Relaxed crystal structures

KCr(C2O4)2·2H2O (C2/m), relaxed in r2SCAN+U:
{"group": "C2/m", "cell": {"a": 6.592, "b": 7.167, "c": 9.92, "beta": 91.49}, "sites": [["K", "2a", 0, 0, 0], ["Cr", "2d", 0, 0.5, 0.5], ["H", "8j", 0.15, 0.1129, 0.4011], ["C", "8j", 0.1293, 0.3916, 0.2464], ["O", "4i", 0.2083, 0, 0.4447], ["O", "8j", 0.062, 0.3195, 0.3573], ["O", "8j", 0.1903, 0.3033, 0.151]]}

Sr4CrRuTc2O12 (P4/m), relaxed in r2SCAN+U:
{"group": "P4/m", "cell": {"a": 5.529, "c": 7.888}, "sites": [["Sr", "4i", 0, 0.5, 0.2426], ["Cr", "1a", 0, 0, 0], ["Ru", "1c", 0.5, 0.5, 0], ["Tc", "1b", 0, 0, 0.5], ["Tc", "1d", 0.5, 0.5, 0.5], ["O", "4j", 0.2709, 0.2322, 0], ["O", "4k", 0.2094, 0.2927, 0.5], ["O", "2g", 0, 0, 0.2475], ["O", "2h", 0.5, 0.5, 0.2478]]}

Sr4CrOsTc2O12 (P4/m), relaxed in r2SCAN+U:
{"group": "P4/m", "cell": {"a": 5.539, "c": 7.911}, "sites": [["Sr", "4i", 0, 0.5, 0.2456], ["Cr", "1a", 0, 0, 0], ["Os", "1c", 0.5, 0.5, 0], ["Tc", "1b", 0, 0, 0.5], ["Tc", "1d", 0.5, 0.5, 0.5], ["O", "4j", 0.2772, 0.2261, 0], ["O", "4k", 0.2104, 0.2913, 0.5], ["O", "2g", 0, 0, 0.2475], ["O", "2h", 0.5, 0.5, 0.2472]]}

Ba4CrOsTc2O12 (P4/mmm), relaxed in r2SCAN+U:
{"group": "P4/mmm", "cell": {"a": 5.678, "c": 8.014}, "sites": [["Ba", "4i", 0, 0.5, 0.2481], ["Cr", "1a", 0, 0, 0], ["Os", "1c", 0.5, 0.5, 0], ["Tc", "1b", 0, 0, 0.5], ["Tc", "1d", 0.5, 0.5, 0.5], ["O", "4j", 0.2534, 0.2534, 0], ["O", "4k", 0.2509, 0.2509, 0.5], ["O", "2g", 0, 0, 0.2479], ["O", "2h", 0.5, 0.5, 0.2467]]}

Ba3LaCrTc3O12 (Pmm2), relaxed in r2SCAN+U:
{"group": "Pmm2", "cell": {"a": 5.668, "b": 5.66, "c": 7.989}, "sites": [["La", "1b", 0, 0.5, 0.24], ["Ba", "1b", 0, 0.5, 0.7588], ["Ba", "1c", 0.5, 0, 0.2541], ["Ba", "1c", 0.5, 0, 0.763], ["Cr", "1a", 0, 0, 0.0085], ["Tc", "1d", 0.5, 0.5, 0.0082], ["Tc", "1a", 0, 0, 0.506], ["Tc", "1d", 0.5, 0.5, 0.5064], ["O", "4i", 0.2406, 0.2574, 0.0183], ["O", "4i", 0.2451, 0.2555, 0.4993], ["O", "1a", 0, 0, 0.2558], ["O", "1a", 0, 0, 0.7584], ["O", "1d", 0.5, 0.5, 0.2575], ["O", "1d", 0.5, 0.5, 0.7575]]}

Cr2ThSi2O8 (P422), relaxed in r2SCAN+U:
{"group": "P422", "cell": {"a": 5.381, "c": 4.996}, "sites": [["Th", "1d", 0.5, 0.5, 0.5], ["Cr", "2g", 0, 0, 0.2561], ["Si", "2e", 0.5, 0, 0], ["O", "8p", 0.3342, 0.1622, 0.2192]]}
